Relaxed structures: GaCoF6

Hydrostatic pressure was applied to GaCoF6. The atoms and the lattice relaxed at each pressure.

GaCoF6 (R-3), at 2.5 GPa, spin-polarized, relaxed in r2SCAN (VASP):
{"group": "R-3", "cell": {"a": 4.791, "c": 13.224}, "sites": [["Co", "3a", 0, 0, 0], ["F", "18f", 0.001, 0.3571, 0.2497], ["Ga", "3b", 0, 0, 0.5]]}

GaCoF6 (R-3), at 2.5 GPa, spin-polarized, relaxed in PBEsol (GPAW):
{"group": "R-3", "cell": {"a": 4.818, "c": 13.313}, "sites": [["Co", "3a", 0, 0, 0], ["F", "18f", 0.001, 0.3528, 0.7501], ["Ga", "3b", 0, 0, 0.5]]}

GaCoF6 (R-3), at 5 GPa, spin-polarized, relaxed in r2SCAN (VASP):
{"group": "R-3", "cell": {"a": 4.706, "c": 13.2}, "sites": [["Co", "3a", 0, 0, 0], ["F", "18f", 0.0009, 0.6537, 0.2497], ["Ga", "3b", 0, 0, 0.5]]}

GaCoF6 (R-3), at 5 GPa, spin-polarized, relaxed in PBEsol (GPAW):
{"group": "R-3", "cell": {"a": 4.732, "c": 13.277}, "sites": [["Co", "3a", 0, 0, 0], ["F", "18f", 0.0012, 0.6585, 0.7501], ["Ga", "3b", 0, 0, 0.5]]}

GaCoF6 (R-3), at 7.5 GPa, spin-polarized, relaxed in r2SCAN (VASP):
{"group": "R-3", "cell": {"a": 4.65, "c": 13.153}, "sites": [["Co", "3a", 0, 0, 0], ["F", "18f", 0.0009, 0.3408, 0.2497], ["Ga", "3b", 0, 0, 0.5]]}

GaCoF6 (R-3), at 7.5 GPa, spin-polarized, relaxed in PBEsol (GPAW):
{"group": "R-3", "cell": {"a": 4.672, "c": 13.227}, "sites": [["Co", "3a", 0, 0, 0], ["F", "18f", 0.0013, 0.336, 0.7501], ["Ga", "3b", 0, 0, 0.5]]}

GaCoF6 (R-3), at 10 GPa, spin-polarized, relaxed in r2SCAN (VASP) (doubtful: two programs disagree under PBEsol):
{"group": "R-3", "cell": {"a": 4.606, "c": 13.1}, "sites": [["Co", "3a", 0, 0, 0], ["F", "18f", 0.0008, 0.336, 0.2497], ["Ga", "3b", 0, 0, 0.5]]}

GaCoF6 (R-3), at 10 GPa, spin-polarized, relaxed in PBEsol (GPAW) (doubtful: two programs disagree under PBEsol):
{"group": "R-3", "cell": {"a": 4.626, "c": 13.17}, "sites": [["Co", "3a", 0, 0, 0], ["F", "18f", 0.0014, 0.3309, 0.7501], ["Ga", "3b", 0, 0, 0.5]]}
